Relaxed structures: R-3c Al2O3(0001) on Fm-3m Li2O(111)

3 cells of Al2O3(0001) on 7 of Li2O(111), with [10-10] along [2-31]; the film is strained by +3.8% and +3.8% in the plane and −1.6% along its normal. The learned potential PET-MAD placed the film on the substrate, for up to three pairs of terminations. DFT then relaxed up to 6 Å on each side of the interface, with the rest of the substrate held and the rest of the film rigid, and the same atoms of each slab alone.

The interface (48 Al, 98 Li and 121 O atoms), relaxed in r2SCAN+rVV10:
267
Lattice="-1.6139 8.3859 0 -6.4555 -5.5906 0 0 0 48" pbc="T T F"
Li -6.454 -3.729 6.936
Li -4.84 -0.934 6.936
Li -1.612 -0.934 6.936
Li -6.454 1.861 6.936
Li -3.226 1.861 6.936
Li -4.84 4.656 6.936
Li -1.612 4.656 6.936
O -4.839 -2.797 7.563
O -6.453 -0.001 7.563
O -3.225 -0.001 7.563
O -8.067 2.794 7.563
O -4.839 2.794 7.563
O -1.611 2.794 7.563
O -3.225 5.589 7.563
Li -6.451 -1.863 8.221
Li -3.223 -1.863 8.221
Li -4.837 0.932 8.221
Li -1.61 0.932 8.221
Li -6.451 3.727 8.221
Li -3.223 3.727 8.221
Li -1.61 6.522 8.221
Li -4.841 -2.798 9.533
Li -6.455 -0.002 9.533
Li -3.227 -0.002 9.533
Li -4.841 2.793 9.533
Li -1.613 2.793 9.533
Li -3.227 5.588 9.533
Li -1.613 8.383 9.533
O -6.451 -1.864 10.19
O -3.223 -1.864 10.19
O -4.837 0.931 10.19
O -1.609 0.931 10.19
O -6.451 3.726 10.19
O -3.223 3.726 10.19
O -1.609 6.522 10.19
Li -6.454 -3.729 10.837
Li -4.84 -0.934 10.837
Li -1.613 -0.934 10.837
Li -6.454 1.862 10.837
Li -3.227 1.862 10.837
Li -4.84 4.657 10.837
Li -1.613 4.657 10.837
Li -6.455 -1.863 12.142
Li -3.228 -1.863 12.142
Li -4.842 0.932 12.142
Li -1.614 0.932 12.142
Li -6.455 3.727 12.142
Li -3.228 3.727 12.142
Li -1.614 6.522 12.142
O -6.455 -3.727 12.801
O -4.842 -0.932 12.801
O -1.614 -0.932 12.801
O -6.455 1.863 12.801
O -3.228 1.863 12.801
O -4.842 4.659 12.801
O -1.614 4.659 12.801
Li -4.842 -2.795 13.46
Li -6.455 0 13.46
Li -3.228 0 13.46
Li 0 0 13.46
Li -4.842 2.795 13.46
Li -1.614 2.795 13.46
Li -3.228 5.591 13.46
Li -6.455 -3.727 14.778
Li -4.842 -0.932 14.778
Li -1.614 -0.932 14.778
Li -6.455 1.863 14.778
Li -3.228 1.863 14.778
Li -4.842 4.659 14.778
Li -1.614 4.659 14.778
O -4.842 -2.795 15.437
O -6.455 0 15.437
O -3.228 0 15.437
O 0 0 15.437
O -4.842 2.795 15.437
O -1.614 2.795 15.437
O -3.228 5.591 15.437
Li -6.455 -1.863 16.095
Li -3.228 -1.863 16.095
Li -4.842 0.932 16.095
Li -1.614 0.932 16.095
Li -6.455 3.727 16.095
Li -3.228 3.727 16.095
Li -1.614 6.522 16.095
Li -4.842 -2.795 17.413
Li -6.455 0 17.413
Li -3.228 0 17.413
Li 0 0 17.413
Li -4.842 2.795 17.413
Li -1.614 2.795 17.413
Li -3.228 5.591 17.413
O -6.455 -1.863 18.072
O -3.228 -1.863 18.072
O -4.842 0.932 18.072
O -1.614 0.932 18.072
O -6.455 3.727 18.072
O -3.228 3.727 18.072
O -1.614 6.522 18.072
Li -6.455 -3.727 18.731
Li -4.842 -0.932 18.731
Li -1.614 -0.932 18.731
Li -6.455 1.863 18.731
Li -3.228 1.863 18.731
Li -4.842 4.659 18.731
Li -1.614 4.659 18.731
Li -6.42 -1.864 20.02
Li -3.246 3.698 20.02
Li -1.631 6.552 20.02
Li -3.234 -1.886 20.062
Li -4.858 0.949 20.061
Li -1.591 0.935 20.061
Li -6.455 3.726 20.066
O -6.462 -3.705 20.715
O -1.607 -0.993 20.69
O -4.898 -0.908 20.691
O -6.472 1.846 20.716
O -3.178 1.9 20.691
O -4.818 4.653 20.716
O -1.614 4.658 20.675
Li -6.568 0.01 21.287
Li -3.23 0 21.287
Li -1.549 2.886 21.281
Li -3.18 5.486 21.291
Li -6.442 -5.565 21.402
Li -4.826 -2.822 21.404
Li -4.868 2.792 21.404
Li -1.586 -1.054 22.625
Li -4.967 -0.897 22.629
Li -3.127 1.951 22.631
Li -6.436 -3.689 22.845
Li -6.501 1.862 22.841
Li -4.818 4.618 22.846
O -3.228 -0.001 23.087
O -4.825 -2.753 23.284
O -0.048 -0.009 23.283
O -4.811 2.757 23.284
Li -3.455 -1.59 23.885
O -6.249 0.251 23.895
Li -1.739 0.59 23.894
Li -4.492 0.991 23.882
O -1.501 2.484 23.897
Li -1.612 4.65 23.917
O -3.549 5.646 23.893
Li -6.458 3.723 24.175
Li -5.542 -1.972 24.813
Li -3.773 2.985 24.812
Li -1.972 7.345 24.8
Al -6.034 0.772 25.607
Al -1.152 2.042 25.608
Al -4.107 5.564 25.605
O -3.759 -1.576 25.988
O -1.598 0.323 25.991
O -4.322 1.245 25.988
O -5.894 -3.375 26.127
O -7.042 2.169 26.126
O -4.813 3.994 26.127
O -6.444 -0.82 26.261
O -2.325 3.193 26.263
O -2.524 6.005 26.261
Al -3.228 -0.003 26.855
Al -6.454 3.724 26.981
Al -1.613 4.657 27.114
Al -5.393 -1.894 27.392
Al -3.782 2.82 27.392
Al -2.121 7.457 27.388
O -2.229 -1.119 28.227
O -4.694 -0.308 28.227
O -2.759 1.422 28.228
O -6.326 -4.958 28.255
O -4.356 -3.226 28.256
O -7.082 -2.097 28.321
O -7.555 0.502 28.32
O -5.454 2.588 28.255
O -3.113 4.385 28.321
Al -5.901 0.923 29.081
Al -1.089 1.851 29.082
Al -4.305 5.607 29.082
Al -3.227 -0.002 29.546
Al -6.455 3.725 29.612
Al -1.613 4.657 29.654
O -6.057 -3.444 30.399
O -3.673 -1.662 30.399
O -6.407 -0.489 30.4
O -1.565 0.442 30.4
O -4.443 1.215 30.399
O -6.901 2.065 30.399
O -2.059 2.996 30.399
O -4.793 4.169 30.4
O -2.829 5.874 30.399
Al -5.379 -1.866 31.201
Al -3.765 2.793 31.201
Al -2.151 7.452 31.201
Al -5.916 0.93 31.722
Al -1.075 1.862 31.722
Al -4.303 5.589 31.722
O -6.502 -5.104 32.524
O -4.395 -3 32.522
O -6.853 -2.151 32.523
O -2.012 -1.219 32.523
O -4.888 -0.446 32.524
O -7.623 0.727 32.522
O -2.781 1.659 32.522
O -5.24 2.508 32.523
O -3.274 4.213 32.524
Al -3.227 -0.002 33.325
Al -6.454 3.725 33.325
Al -1.613 4.657 33.325
Al -5.378 -1.865 33.845
Al -3.765 2.793 33.845
Al -2.151 7.452 33.845
O -5.825 -3.526 34.646
O -3.717 -1.421 34.647
O -6.595 -0.649 34.646
O -1.754 0.283 34.646
O -4.211 1.133 34.646
O -6.945 2.306 34.647
O -2.103 3.238 34.647
O -4.981 4.01 34.646
O -2.597 5.792 34.646
Al -5.917 0.93 35.448
Al -1.075 1.862 35.448
Al -4.303 5.589 35.448
Al -3.227 -0.002 35.968
Al -6.454 3.725 35.968
Al -1.613 4.657 35.968
O -6.547 -4.863 36.769
O -4.164 -3.082 36.77
O -7.04 -2.309 36.771
O -2.198 -1.377 36.771
O -4.933 -0.204 36.769
O -7.391 0.645 36.77
O -2.55 1.577 36.77
O -5.426 2.35 36.771
O -3.319 4.455 36.769
Al -5.379 -1.865 37.586
Al -3.765 2.793 37.586
Al -2.151 7.452 37.586
Al -5.916 0.929 38.058
Al -1.074 1.861 38.058
Al -4.302 5.588 38.058
O -5.89 -3.304 38.92
O -3.877 -1.59 38.92
O -6.368 -0.704 38.92
O -1.526 0.228 38.92
O -4.276 1.355 38.92
O -7.105 2.137 38.92
O -2.263 3.068 38.92
O -4.754 3.955 38.92
O -2.662 6.013 38.92
Al -3.227 -0.002 39.913
Al -6.455 3.725 39.913
Al -1.613 4.657 39.913
Al -5.378 -1.866 40.196
Al -3.764 2.793 40.196
Al -2.151 7.452 40.196
O -6.378 -4.997 41.013
O -4.365 -3.161 41.013
O -7.009 -2.096 41.013
O -2.167 -1.165 41.013
O -4.764 -0.338 41.013
O -7.593 0.566 41.013
O -2.751 1.497 41.013
O -5.395 2.563 41.013
O -3.15 4.32 41.013
Al -5.918 0.93 41.126
Al -1.076 1.862 41.126
Al -4.304 5.589 41.126

The strained slab of R-3c Al2O3(0001) alone (48 Al and 72 O atoms), relaxed in r2SCAN+rVV10:
120
Lattice="-1.6139 8.3859 0 -6.4555 -5.5906 0 0 0 28.8" pbc="T T F"
Al -5.917 0.932 6.927
Al -1.076 1.864 6.927
Al -4.303 5.591 6.927
O -5.856 -3.363 6.974
O -3.842 -1.526 6.974
O -6.44 -0.701 6.974
O -1.598 0.231 6.974
O -4.242 1.296 6.974
O -7.07 2.2 6.974
O -2.229 3.132 6.974
O -4.825 3.958 6.974
O -2.628 5.955 6.974
Al -3.227 0 7.778
Al -6.455 3.727 7.778
Al -1.614 4.659 7.778
Al -5.379 -1.863 8.058
Al -3.766 2.795 8.058
Al -2.152 7.455 8.059
O -6.343 -4.932 9.065
O -4.328 -3.222 9.066
O -7.081 -2.095 9.065
O -2.24 -1.163 9.065
O -4.729 -0.273 9.065
O -7.555 0.506 9.066
O -2.714 1.437 9.066
O -5.468 2.564 9.065
O -3.116 4.385 9.066
Al -5.917 0.932 9.935
Al -1.076 1.864 9.935
Al -4.304 5.591 9.935
Al -3.227 0 10.392
Al -6.455 3.727 10.392
Al -1.614 4.659 10.392
O -6.058 -3.442 11.216
O -3.674 -1.66 11.216
O -6.407 -0.488 11.217
O -1.566 0.444 11.217
O -4.444 1.217 11.216
O -6.901 2.067 11.216
O -2.06 2.998 11.216
O -4.793 4.171 11.217
O -2.83 5.876 11.216
Al -5.379 -1.864 12.018
Al -3.765 2.795 12.018
Al -2.151 7.454 12.018
Al -5.917 0.932 12.538
Al -1.075 1.864 12.538
Al -4.303 5.591 12.538
O -6.502 -5.103 13.341
O -4.396 -2.998 13.339
O -6.854 -2.149 13.34
O -2.012 -1.217 13.34
O -4.889 -0.444 13.341
O -7.623 0.729 13.339
O -2.782 1.661 13.339
O -5.24 2.51 13.34
O -3.275 4.215 13.341
Al -3.227 0 14.141
Al -6.455 3.727 14.141
Al -1.613 4.659 14.141
Al -5.379 -1.863 14.662
Al -3.765 2.795 14.662
Al -2.151 7.454 14.662
O -5.826 -3.524 15.462
O -3.718 -1.419 15.463
O -6.596 -0.647 15.463
O -1.754 0.285 15.463
O -4.212 1.135 15.462
O -6.945 2.308 15.463
O -2.104 3.24 15.463
O -4.982 4.012 15.463
O -2.598 5.794 15.462
Al -5.917 0.932 16.264
Al -1.075 1.863 16.264
Al -4.303 5.59 16.264
Al -3.227 0 16.785
Al -6.455 3.727 16.785
Al -1.613 4.659 16.785
O -6.547 -4.861 17.585
O -4.164 -3.08 17.587
O -7.04 -2.307 17.587
O -2.199 -1.375 17.587
O -4.934 -0.202 17.585
O -7.392 0.647 17.587
O -2.55 1.578 17.587
O -5.427 2.352 17.587
O -3.32 4.456 17.585
Al -5.379 -1.863 18.402
Al -3.765 2.795 18.402
Al -2.151 7.454 18.402
Al -5.916 0.931 18.875
Al -1.075 1.863 18.875
Al -4.303 5.59 18.875
O -5.89 -3.302 19.737
O -3.878 -1.588 19.736
O -6.368 -0.702 19.737
O -1.527 0.23 19.737
O -4.276 1.357 19.737
O -7.105 2.139 19.736
O -2.264 3.07 19.736
O -4.755 3.957 19.737
O -2.663 6.015 19.737
Al -3.227 0 20.73
Al -6.455 3.727 20.73
Al -1.613 4.659 20.73
Al -5.379 -1.864 21.013
Al -3.765 2.795 21.013
Al -2.151 7.453 21.013
O -6.378 -4.995 21.829
O -4.365 -3.159 21.829
O -7.009 -2.094 21.83
O -2.168 -1.163 21.83
O -4.764 -0.337 21.829
O -7.593 0.568 21.829
O -2.752 1.499 21.829
O -5.395 2.564 21.83
O -3.151 4.322 21.829
Al -5.918 0.932 21.942
Al -1.076 1.863 21.942
Al -4.304 5.591 21.942
